Relaxed structures from a DFT study of these cases:
- dicarbonyl(methylcyclopentadienyl)(nitrosyl)molybdenum adsorbed on a full inhibitor layer of acetic acid (bound by AcOH + OH* → C2H3O2* + H2O; 5.4 per nm²) on amorphous Al2O3 with 7.2 OH per nm²
- the reaction [C2H3O2]* + Mo(MeCp)(CO)2(NO) → [C2H3O2]Mo(MeCp)(CO)(NO)* + CO (Mo(MeCp)(CO)2(NO) = dicarbonyl(methylcyclopentadienyl)(nitrosyl)molybdenum) at a full inhibitor layer of acetic acid (bound by AcOH + OH* → C2H3O2* + H2O; 5.4 per nm²) on amorphous Al2O3 with 7.2 OH per nm²
- the reaction O-H* + Mo(MeCp)(CO)2(NO) → O-Mo(CO)2(NO)* + MeCpH (Mo(MeCp)(CO)2(NO) = dicarbonyl(methylcyclopentadienyl)(nitrosyl)molybdenum) at a full inhibitor layer of acetic acid (bound by AcOH + OH* → C2H3O2* + H2O; 5.4 per nm²) on amorphous Al2O3 with 7.2 OH per nm²
- dicarbonyl(methylcyclopentadienyl)(nitrosyl)molybdenum adsorbed on a full inhibitor layer of acetic acid (bound by AcOH + OH* → C2H3O2* + H2O; 5.4 per nm²), less one molecule per cell, on amorphous Al2O3 with 7.2 OH per nm²
- the reaction [C2H3O2]* + Mo(MeCp)(CO)2(NO) → [C2H3O2]Mo(MeCp)(CO)(NO)* + CO (Mo(MeCp)(CO)2(NO) = dicarbonyl(methylcyclopentadienyl)(nitrosyl)molybdenum) at a full inhibitor layer of acetic acid (bound by AcOH + OH* → C2H3O2* + H2O; 5.4 per nm²), less one molecule per cell, on amorphous Al2O3 with 7.2 OH per nm²
- the reaction O-H* + Mo(MeCp)(CO)2(NO) → O-Mo(CO)2(NO)* + MeCpH (Mo(MeCp)(CO)2(NO) = dicarbonyl(methylcyclopentadienyl)(nitrosyl)molybdenum) at a full inhibitor layer of acetic acid (bound by AcOH + OH* → C2H3O2* + H2O; 5.4 per nm²), less one molecule per cell, on amorphous Al2O3 with 7.2 OH per nm²
- the reaction Mo(MeCp)(CO)2(NO) → Mo(MeCp)(CO)(NO)* + CO (Mo(MeCp)(CO)2(NO) = dicarbonyl(methylcyclopentadienyl)(nitrosyl)molybdenum) at a full inhibitor layer of acetic acid (bound by AcOH + OH* → C2H3O2* + H2O; 5.4 per nm²), less one molecule per cell, on amorphous Al2O3 with 7.2 OH per nm²

They can include metastable forms and reference structures, such as a clean host or a free molecule. Learned potentials proposed many of the starting structures, and made any amorphous part.

A slab (Al36C18H31MoNO69), relaxed in r2SCAN+rVV10 with the first 52 atoms held:
156
Lattice="10.3634 0 0 -0.0736 10.699 0 0 0 30" pbc="T T F"
H 0.559 4.656 6
H 9.607 0.713 6.199
H 5.632 10.403 6.731
O 0.467 5.129 6.829
O 9.748 10.666 6.761
H 9.216 6.821 7.071
O 5.081 10.394 7.52
H 5.85 3.325 7.611
H 1.074 0.032 7.696
O 8.667 6.339 7.703
O 9.895 2.857 7.856
O 7.309 9.059 7.923
O 7.394 1.112 8.008
O 5.21 2.731 8.013
O 2.407 3.369 8.13
Al 9.449 4.684 8.081
Al 1.776 5.05 8.104
O 2.843 6.349 8.106
Al 8.641 10.293 8.097
O 1.708 0.529 8.281
Al 1.059 2.227 8.485
Al 5.694 1.061 8.626
O 7.882 4.029 8.639
O 9.609 8.793 8.656
Al 8.473 2.212 8.85
Al 5.698 9.097 8.78
Al 8.071 7.672 8.858
O 3.776 9.044 9.201
Al 3.864 3.176 9.336
O 0.419 4.942 9.326
O 9.387 0.712 9.424
Al 3.141 7.388 9.432
O 4.031 1.361 9.509
O 6.329 7.542 9.528
Al 2.936 10.63 9.5
O 5.972 10.427 9.972
Al 6.879 4.149 10.114
O 0.801 2.328 10.245
O 5.134 4.168 10.174
Al 10.305 8.272 10.16
O 1.593 7.613 10.329
O 9.011 7.104 10.36
O 7.605 2.534 10.503
O 2.728 4.054 10.619
Al 0.226 0.58 10.739
O 4.096 6.629 10.674
Al 0.954 4.024 10.781
O 1.936 10.629 10.955
O 7.274 5.504 11.122
Al 5.875 6.843 11.183
O 9.971 9.604 11.252
Al 4.009 4.947 11.604
Al 5.91 10.179 11.635
Al 8.879 5.888 11.685
O 10.029 4.518 11.934
Al 8.097 1.862 12.11
Al 2.037 7.307 12.07
O 6.398 8.496 12.124
O 9.772 1.259 12.306
O 2.433 5.649 12.512
O 4.426 10.615 12.488
O 6.862 0.684 12.561
O 5.276 5.937 12.605
Al 2.576 10.408 12.691
O 4.514 3.606 12.771
O 0.377 7.532 12.756
Al 10.035 9.187 12.922
O 2.923 8.534 12.98
O 2.327 1.441 13.234
O 7.745 3.215 13.227
O 8.592 5.946 13.477
O 0.899 10.179 13.585
Al 6.057 3.427 13.724
Al 3.518 2.556 13.763
Al 0.482 1.18 13.931
Al 9.415 4.283 13.87
O 8.716 8.517 13.928
Al 6.927 8.557 13.853
Al 5.439 0.363 14.006
Al 2.151 5.348 14.223
Al 5.129 6.114 14.305
Al 9.845 6.97 14.259
O 0.151 2.899 14.409
O 5.121 2.02 14.49
O 0.451 5.488 14.546
O 5.502 7.796 14.618
Al 3.659 8.307 14.635
H 1.539 3.309 14.734
O 2.518 3.686 14.724
O 6.685 10.094 14.719
O 3.45 6.404 14.803
O 6.052 4.761 14.912
O 3.951 10.132 14.859
O 9.291 0.915 15.19
H 3.344 10.526 15.507
O 8.659 4.051 15.621
O 1.65 0.899 15.738
O 0.289 7.799 15.688
Al 7.977 10.567 15.82
O 2.375 8.452 15.936
Al 9.534 2.528 16.008
Al 7.213 4.779 16.303
C 1.414 7.692 16.258
O 8.403 9.097 16.727
C 1.416 1.35 16.886
O 7.069 0.799 16.992
H 2.495 6.039 16.98
H 4.237 2.043 17.138
O 0.635 2.349 17.086
O 7.264 6.238 17.171
O 6.205 3.61 17.269
C 1.664 6.667 17.314
H 0.784 6.069 17.528
O 4.712 9.508 17.45
O 8.534 2.348 17.6
C 5.005 3.975 17.556
H 3.01 3.258 17.668
O 4.659 5.168 17.678
C 5.14 8.466 17.723
C 4.024 2.887 17.792
C 9.109 9.327 17.804
H 2.951 0.206 17.875
C 7.592 1.565 17.872
C 1.996 0.679 18.086
O 9.419 10.469 18.14
H 2.045 7.151 18.217
H 9.202 7.217 18.17
H 1.195 10.608 18.359
Mo 5.908 6.878 18.507
C 9.55 8.148 18.608
H 0.272 8.184 18.672
H 4.145 2.543 18.823
H 8.88 5.178 18.829
H 2.059 1.364 18.927
H 6.105 0.982 19.276
C 7.082 1.458 19.263
C 6.727 8.237 19.649
H 9.195 8.251 19.631
H 6.387 4.419 19.654
N 4.56 7.002 19.717
H 7.781 0.81 19.797
H 7.067 2.422 19.761
H 8.969 3.727 19.782
C 8.647 4.774 19.823
H 0.837 6.264 20.131
C 7.197 4.926 20.16
O 7.036 9.067 20.394
O 3.647 7.005 20.47
H 0.959 4.706 20.915
C 9.348 5.531 20.91
C 0.46 5.678 20.974
C 7.096 5.651 21.302
H 6.174 5.911 21.805
C 8.418 6.034 21.756
H 0.778 6.175 21.89
H 8.619 6.636 22.632

A slab (Al36C12H23MoNO69), relaxed in r2SCAN+rVV10 with the first 52 atoms held:
142
Lattice="10.3634 0 0 -0.0736 10.699 0 0 0 30" pbc="T T F"
H 0.559 4.656 6
H 9.607 0.713 6.199
H 5.632 10.403 6.731
O 0.467 5.129 6.829
O 9.748 10.666 6.761
H 9.216 6.821 7.071
O 5.081 10.394 7.52
H 5.85 3.325 7.611
H 1.074 0.032 7.696
O 8.667 6.339 7.703
O 9.895 2.857 7.856
O 7.309 9.059 7.923
O 7.394 1.112 8.008
O 5.21 2.731 8.013
O 2.407 3.369 8.13
Al 9.449 4.684 8.081
Al 1.776 5.05 8.104
O 2.843 6.349 8.106
Al 8.641 10.293 8.097
O 1.708 0.529 8.281
Al 1.059 2.227 8.485
Al 5.694 1.061 8.626
O 7.882 4.029 8.639
O 9.609 8.793 8.656
Al 8.473 2.212 8.85
Al 5.698 9.097 8.78
Al 8.071 7.672 8.858
O 3.776 9.044 9.201
Al 3.864 3.176 9.336
O 0.419 4.942 9.326
O 9.387 0.712 9.424
Al 3.141 7.388 9.432
O 4.031 1.361 9.509
O 6.329 7.542 9.528
Al 2.936 10.63 9.5
O 5.972 10.427 9.972
Al 6.879 4.149 10.114
O 0.801 2.328 10.245
O 5.134 4.168 10.174
Al 10.305 8.272 10.16
O 1.593 7.613 10.329
O 9.011 7.104 10.36
O 7.605 2.534 10.503
O 2.728 4.054 10.619
Al 0.226 0.58 10.739
O 4.096 6.629 10.674
Al 0.954 4.024 10.781
O 1.936 10.629 10.955
O 7.274 5.504 11.122
Al 5.875 6.843 11.183
O 9.971 9.604 11.252
Al 4.009 4.947 11.604
Al 5.898 10.186 11.643
Al 8.881 5.884 11.684
O 10.034 4.517 11.936
Al 8.097 1.858 12.107
Al 2.048 7.308 12.074
O 6.389 8.499 12.131
O 9.775 1.264 12.291
O 6.85 0.7 12.55
O 2.44 5.65 12.525
O 4.421 10.61 12.527
O 5.274 5.936 12.607
O 0.381 7.525 12.749
Al 2.569 10.406 12.68
O 4.515 3.599 12.762
Al 10.034 9.178 12.916
O 2.925 8.537 13
O 2.328 1.432 13.239
O 7.752 3.219 13.218
O 8.597 5.936 13.479
O 0.898 10.173 13.568
Al 6.06 3.419 13.706
Al 3.522 2.549 13.758
Al 0.461 1.169 13.91
Al 9.408 4.272 13.876
O 8.722 8.51 13.919
Al 6.927 8.568 13.863
Al 5.457 0.357 14.041
Al 2.156 5.348 14.238
Al 9.85 6.964 14.246
Al 5.133 6.107 14.309
O 0.152 2.888 14.412
O 5.122 2.022 14.491
O 0.453 5.488 14.564
O 5.515 7.785 14.637
H 1.543 3.299 14.731
O 2.519 3.678 14.719
Al 3.669 8.304 14.657
O 6.723 10.11 14.711
O 3.454 6.405 14.822
O 6.07 4.754 14.898
O 4.018 10.102 14.964
O 9.249 0.894 15.11
H 3.308 10.533 15.472
O 8.643 4.007 15.629
O 1.643 0.832 15.72
O 0.252 7.834 15.676
O 2.353 8.446 15.94
Al 8.056 10.454 15.873
Al 9.513 2.47 15.976
Al 7.163 4.631 16.329
C 1.369 7.729 16.274
O 7.978 8.71 16.613
C 1.364 1.232 16.875
O 7.088 0.631 17.078
O 0.584 2.227 17.085
H 2.412 6.117 17.131
O 6.108 3.394 17.151
H 4.22 1.749 17.295
C 4.905 3.757 17.414
O 4.527 4.952 17.409
O 7.142 5.957 17.4
C 1.555 6.751 17.382
O 9.382 10.136 17.405
H 2.937 3.005 17.526
C 8.86 8.992 17.499
O 8.506 2.264 17.564
H 0.667 6.152 17.558
C 3.946 2.687 17.775
O 4.733 9.489 17.813
C 7.57 1.489 17.883
H 2.74 10.686 17.869
C 5.057 8.396 18.015
C 1.883 0.508 18.074
H 1.856 7.275 18.291
H 1.039 10.47 18.31
H 8.861 7.067 18.417
Mo 5.633 6.61 18.469
C 9.214 8.077 18.609
H 10.285 8.117 18.783
H 1.974 1.175 18.927
H 3.992 2.541 18.858
H 6.032 1.131 19.31
C 7.049 1.514 19.277
H 8.747 8.464 19.515
N 4.187 6.556 19.577
H 7.124 2.511 19.705
H 7.68 0.842 19.867
C 6.47 7.552 19.96
O 3.253 6.409 20.28
O 6.836 8.108 20.906

A slab (Al36C10H24O66), relaxed in r2SCAN+rVV10 with the first 52 atoms held:
136
Lattice="10.3634 0 0 -0.0736 10.699 0 0 0 27.5" pbc="T T F"
H 0.559 4.656 6
H 9.607 0.713 6.199
H 5.632 10.403 6.731
O 0.467 5.129 6.829
O 9.748 10.666 6.761
H 9.216 6.821 7.071
O 5.081 10.394 7.52
H 5.85 3.325 7.611
H 1.074 0.032 7.696
O 8.667 6.339 7.703
O 9.895 2.857 7.856
O 7.309 9.059 7.923
O 7.394 1.112 8.008
O 5.21 2.731 8.013
O 2.407 3.369 8.13
Al 9.449 4.684 8.081
Al 1.776 5.05 8.104
O 2.843 6.349 8.106
Al 8.641 10.293 8.097
O 1.708 0.529 8.281
Al 1.059 2.227 8.485
Al 5.694 1.061 8.626
O 7.882 4.029 8.639
O 9.609 8.793 8.656
Al 8.473 2.212 8.85
Al 5.698 9.097 8.78
Al 8.071 7.672 8.858
O 3.776 9.044 9.201
Al 3.864 3.176 9.336
O 0.419 4.942 9.326
O 9.387 0.712 9.424
Al 3.141 7.388 9.432
O 4.031 1.361 9.509
O 6.329 7.542 9.528
Al 2.936 10.63 9.5
O 5.972 10.427 9.972
Al 6.879 4.149 10.114
O 0.801 2.328 10.245
O 5.134 4.168 10.174
Al 10.305 8.272 10.16
O 1.593 7.613 10.329
O 9.011 7.104 10.36
O 7.605 2.534 10.503
O 2.728 4.054 10.619
Al 0.226 0.58 10.739
O 4.096 6.629 10.674
Al 0.954 4.024 10.781
O 1.936 10.629 10.955
O 7.274 5.504 11.122
Al 5.875 6.843 11.183
O 9.971 9.604 11.252
Al 4.009 4.947 11.604
Al 5.889 10.165 11.634
Al 8.894 5.912 11.697
O 10.037 4.505 11.932
Al 8.058 1.856 12.094
Al 1.968 7.295 12.098
O 6.373 8.491 12.135
O 9.746 1.275 12.274
O 2.435 5.659 12.547
O 4.401 10.585 12.502
O 6.836 0.673 12.556
O 5.272 5.952 12.624
O 0.283 7.45 12.718
Al 2.558 10.388 12.673
O 4.539 3.626 12.784
Al 10.039 9.11 12.921
O 2.865 8.524 13.036
O 2.334 1.429 13.221
O 7.72 3.194 13.208
O 8.561 5.887 13.45
O 0.883 10.177 13.557
Al 3.513 2.576 13.748
Al 0.461 1.177 13.798
Al 6.068 3.447 13.769
Al 9.473 4.268 13.799
Al 6.907 8.561 13.86
O 8.684 8.556 13.93
Al 5.404 0.37 14.003
O 0.245 2.882 14.326
Al 2.113 5.4 14.27
Al 5.103 6.117 14.32
O 5.104 2.029 14.491
Al 9.657 6.936 14.46
H 1.533 3.324 14.624
O 0.409 5.493 14.592
O 2.524 3.719 14.681
O 5.5 7.795 14.668
Al 3.624 8.314 14.692
O 6.668 10.119 14.712
O 3.437 6.42 14.872
O 6.108 4.809 14.985
O 4.006 10.125 14.959
O 9.422 0.905 15.178
O 0.476 7.982 15.447
O 8.713 3.903 15.514
H 3.316 10.613 15.46
Al 8.025 0.036 15.718
O 1.953 1.005 15.838
O 8.387 6.658 15.873
Al 9.722 2.524 15.973
Al 7.565 5.072 16.041
O 2.508 8.478 16.155
C 1.301 8.155 16.381
O 7.023 1.239 16.673
H 8.575 7.061 16.742
C 1.897 1.839 16.765
O 0.867 2.572 16.982
O 8.271 9.545 16.968
H 3.516 3.031 17.393
H 5.518 8.292 17.373
H 5.732 10.046 17.396
H 3.82 1.288 17.543
O 8.768 2.231 17.604
C 7.586 1.828 17.663
C 3.073 2.069 17.666
O 6.897 4.975 17.682
C 0.86 7.996 17.794
C 7.516 8.826 17.766
H 0.431 6.999 17.93
C 6.039 9.117 17.866
H 0.047 8.695 17.993
O 8.998 5.141 18.409
O 7.996 7.893 18.391
H 1.686 8.151 18.482
C 7.804 5.12 18.646
H 2.746 2.141 18.703
H 5.944 2.653 18.688
C 6.789 1.999 18.909
H 5.746 9.094 18.916
H 6.387 1.033 19.216
H 7.395 2.432 19.699
C 7.235 5.29 20.024
H 6.262 4.814 20.126
H 7.113 6.364 20.173
H 7.937 4.919 20.768

A slab (Al36C18H31MoNO69), relaxed in r2SCAN+rVV10 with the first 52 atoms held:
156
Lattice="10.3634 0 0 -0.0736 10.699 0 0 0 30" pbc="T T F"
H 0.559 4.656 6
H 9.607 0.713 6.199
H 5.632 10.403 6.731
O 0.467 5.129 6.829
O 9.748 10.666 6.761
H 9.216 6.821 7.071
O 5.081 10.394 7.52
H 5.85 3.325 7.611
H 1.074 0.032 7.696
O 8.667 6.339 7.703
O 9.895 2.857 7.856
O 7.309 9.059 7.923
O 7.394 1.112 8.008
O 5.21 2.731 8.013
O 2.407 3.369 8.13
Al 9.449 4.684 8.081
Al 1.776 5.05 8.104
O 2.843 6.349 8.106
Al 8.641 10.293 8.097
O 1.708 0.529 8.281
Al 1.059 2.227 8.485
Al 5.694 1.061 8.626
O 7.882 4.029 8.639
O 9.609 8.793 8.656
Al 8.473 2.212 8.85
Al 5.698 9.097 8.78
Al 8.071 7.672 8.858
O 3.776 9.044 9.201
Al 3.864 3.176 9.336
O 0.419 4.942 9.326
O 9.387 0.712 9.424
Al 3.141 7.388 9.432
O 4.031 1.361 9.509
O 6.329 7.542 9.528
Al 2.936 10.63 9.5
O 5.972 10.427 9.972
Al 6.879 4.149 10.114
O 0.801 2.328 10.245
O 5.134 4.168 10.174
Al 10.305 8.272 10.16
O 1.593 7.613 10.329
O 9.011 7.104 10.36
O 7.605 2.534 10.503
O 2.728 4.054 10.619
Al 0.226 0.58 10.739
O 4.096 6.629 10.674
Al 0.954 4.024 10.781
O 1.936 10.629 10.955
O 7.274 5.504 11.122
Al 5.875 6.843 11.183
O 9.971 9.604 11.252
Al 4.009 4.947 11.604
Al 5.888 10.163 11.634
Al 8.894 5.908 11.691
O 10.042 4.504 11.93
Al 8.062 1.851 12.099
Al 1.97 7.296 12.1
O 6.367 8.494 12.143
O 9.751 1.27 12.284
O 4.401 10.595 12.496
O 6.84 0.663 12.565
O 2.438 5.659 12.554
O 5.27 5.948 12.621
O 0.293 7.46 12.73
Al 2.559 10.39 12.67
O 4.532 3.621 12.773
Al 10.034 9.117 12.919
O 2.872 8.527 13.028
O 2.33 1.433 13.212
O 7.715 3.188 13.213
O 8.571 5.883 13.439
O 0.883 10.172 13.564
Al 3.508 2.577 13.739
Al 0.471 1.173 13.825
Al 6.06 3.447 13.753
Al 9.487 4.281 13.797
Al 6.908 8.576 13.873
O 8.679 8.557 13.913
Al 5.408 0.374 13.999
O 0.227 2.881 14.337
Al 2.115 5.406 14.28
Al 5.098 6.126 14.314
O 5.099 2.033 14.487
Al 9.654 6.949 14.457
H 1.541 3.326 14.646
O 0.411 5.502 14.595
O 2.523 3.717 14.69
O 5.496 7.802 14.665
Al 3.627 8.314 14.686
O 6.661 10.128 14.747
O 3.437 6.427 14.878
O 4.006 10.13 14.942
O 6.091 4.804 14.963
O 9.364 0.914 15.197
H 3.305 10.601 15.437
O 8.714 3.938 15.524
O 0.425 7.999 15.502
Al 7.968 0.079 15.791
O 1.839 0.953 15.752
O 8.379 6.662 15.826
Al 9.678 2.527 15.96
Al 7.545 5.11 15.987
O 2.486 8.537 16.111
C 1.251 8.382 16.365
C 1.807 1.708 16.747
H 8.412 7.16 16.693
O 6.951 1.268 16.752
O 0.819 2.491 16.987
O 8.262 9.617 17.04
H 3.848 2.08 17.15
H 1.108 5.436 17.269
O 8.709 2.312 17.595
H 2.713 4.788 17.57
O 6.828 5.071 17.601
C 2.966 1.73 17.695
C 7.51 1.951 17.683
C 0.791 8.713 17.742
H 0.2 9.628 17.685
H 2.395 6.484 17.899
H 3.176 0.71 18.025
C 1.96 5.485 17.953
C 7.66 8.901 17.95
O 7.943 7.717 18.089
H 0.122 7.938 18.121
H 5.957 10.157 18.242
H 1.63 8.858 18.417
H 2.778 2.37 18.554
H 5.891 2.965 18.566
C 7.377 5.299 18.762
C 6.645 9.552 18.833
C 6.702 2.307 18.881
O 8.598 5.147 18.923
H 0.575 3.179 19.149
H 6.247 1.414 19.301
C 1.581 5.147 19.36
H 6.105 8.795 19.393
H 5.423 5.744 19.51
H 7.173 10.199 19.535
H 7.322 2.799 19.625
C 0.981 3.932 19.806
O 0.469 0.674 19.933
C 6.451 5.688 19.864
C 9.711 0.74 20.025
H 6.773 6.647 20.268
Mo 9.934 5.746 20.528
C 1.877 5.9 20.54
N 9.546 7.491 20.546
H 2.347 6.873 20.559
O 9.354 8.671 20.585
H 6.537 4.971 20.683
C 0.947 3.914 21.214
C 1.489 5.147 21.688
H 0.544 3.125 21.831
C 8.775 5.437 22.054
H 1.631 5.426 22.719
O 8.201 5.267 23.051

A slab (Al36C17H31MoNO68), relaxed in r2SCAN+rVV10 with the first 52 atoms held:
154
Lattice="10.3634 0 0 -0.0736 10.699 0 0 0 30" pbc="T T F"
H 0.559 4.656 6
H 9.607 0.713 6.199
H 5.632 10.403 6.731
O 0.467 5.129 6.829
O 9.748 10.666 6.761
H 9.216 6.821 7.071
O 5.081 10.394 7.52
H 5.85 3.325 7.611
H 1.074 0.032 7.696
O 8.667 6.339 7.703
O 9.895 2.857 7.856
O 7.309 9.059 7.923
O 7.394 1.112 8.008
O 5.21 2.731 8.013
O 2.407 3.369 8.13
Al 9.449 4.684 8.081
Al 1.776 5.05 8.104
O 2.843 6.349 8.106
Al 8.641 10.293 8.097
O 1.708 0.529 8.281
Al 1.059 2.227 8.485
Al 5.694 1.061 8.626
O 7.882 4.029 8.639
O 9.609 8.793 8.656
Al 8.473 2.212 8.85
Al 5.698 9.097 8.78
Al 8.071 7.672 8.858
O 3.776 9.044 9.201
Al 3.864 3.176 9.336
O 0.419 4.942 9.326
O 9.387 0.712 9.424
Al 3.141 7.388 9.432
O 4.031 1.361 9.509
O 6.329 7.542 9.528
Al 2.936 10.63 9.5
O 5.972 10.427 9.972
Al 6.879 4.149 10.114
O 0.801 2.328 10.245
O 5.134 4.168 10.174
Al 10.305 8.272 10.16
O 1.593 7.613 10.329
O 9.011 7.104 10.36
O 7.605 2.534 10.503
O 2.728 4.054 10.619
Al 0.226 0.58 10.739
O 4.096 6.629 10.674
Al 0.954 4.024 10.781
O 1.936 10.629 10.955
O 7.274 5.504 11.122
Al 5.875 6.843 11.183
O 9.971 9.604 11.252
Al 4.009 4.947 11.604
Al 5.888 10.164 11.632
Al 8.895 5.912 11.697
O 10.041 4.504 11.931
Al 8.062 1.852 12.096
Al 1.968 7.293 12.1
O 6.369 8.496 12.143
O 9.749 1.269 12.281
O 4.399 10.591 12.491
O 6.836 0.67 12.557
O 2.439 5.659 12.555
O 5.269 5.952 12.624
O 0.285 7.451 12.723
Al 2.558 10.384 12.669
O 4.538 3.619 12.768
Al 10.032 9.108 12.92
O 2.869 8.523 13.031
O 2.332 1.428 13.21
O 7.722 3.186 13.215
O 8.569 5.878 13.449
O 0.882 10.167 13.56
Al 3.51 2.576 13.733
Al 0.473 1.169 13.811
Al 6.063 3.445 13.751
Al 9.486 4.272 13.798
O 8.676 8.548 13.924
Al 6.906 8.583 13.873
Al 5.399 0.376 13.993
O 0.239 2.876 14.326
Al 2.119 5.407 14.282
Al 5.106 6.127 14.318
O 5.099 2.033 14.486
Al 9.652 6.937 14.471
H 1.549 3.325 14.634
O 0.413 5.494 14.596
O 2.53 3.719 14.682
O 5.503 7.804 14.674
Al 3.623 8.314 14.691
O 6.66 10.145 14.734
O 3.442 6.428 14.88
O 4.005 10.129 14.941
O 6.1 4.802 14.959
O 9.398 0.904 15.2
H 3.306 10.605 15.437
O 8.727 3.914 15.531
O 0.441 7.992 15.48
Al 7.975 0.096 15.769
O 1.893 0.951 15.77
O 8.396 6.626 15.865
Al 9.724 2.522 15.962
Al 7.546 5.071 16.005
O 2.487 8.538 16.123
C 1.249 8.38 16.361
O 7.026 1.329 16.745
C 1.87 1.738 16.741
H 8.428 7.119 16.725
O 0.886 2.527 16.962
O 8.173 9.587 17.006
H 3.882 2.242 17.137
H 1.107 5.385 17.283
O 8.823 2.277 17.621
H 2.72 4.775 17.623
O 6.796 4.959 17.603
C 3.038 1.799 17.677
C 7.631 1.906 17.722
C 0.759 8.704 17.728
H 0.18 9.629 17.676
C 7.415 8.845 17.77
H 5.775 10.282 17.764
H 2.355 6.465 17.934
H 3.332 0.786 17.957
C 1.943 5.456 17.986
H 5.333 8.574 18.002
O 7.786 7.728 18.104
H 0.068 7.938 18.082
C 6.071 9.345 18.226
H 1.583 8.828 18.426
H 2.815 2.392 18.562
H 5.906 2.472 18.825
C 7.326 5.228 18.766
O 8.555 5.162 18.923
C 6.907 2.085 19.009
H 0.479 3.175 19.189
H 6.099 9.452 19.313
C 1.537 5.124 19.387
H 6.801 1.105 19.479
H 5.344 5.481 19.526
H 7.468 2.735 19.675
C 0.895 3.932 19.837
C 6.375 5.569 19.862
H 6.583 6.588 20.188
Mo 9.893 5.806 20.515
N 9.569 7.568 20.458
O 9.439 8.754 20.457
C 1.833 5.885 20.565
H 2.331 6.844 20.578
H 6.56 4.929 20.726
C 0.83 3.937 21.245
C 1.402 5.16 21.714
H 0.392 3.167 21.862
C 8.718 5.62 22.046
H 1.535 5.447 22.744
O 8.127 5.524 23.044
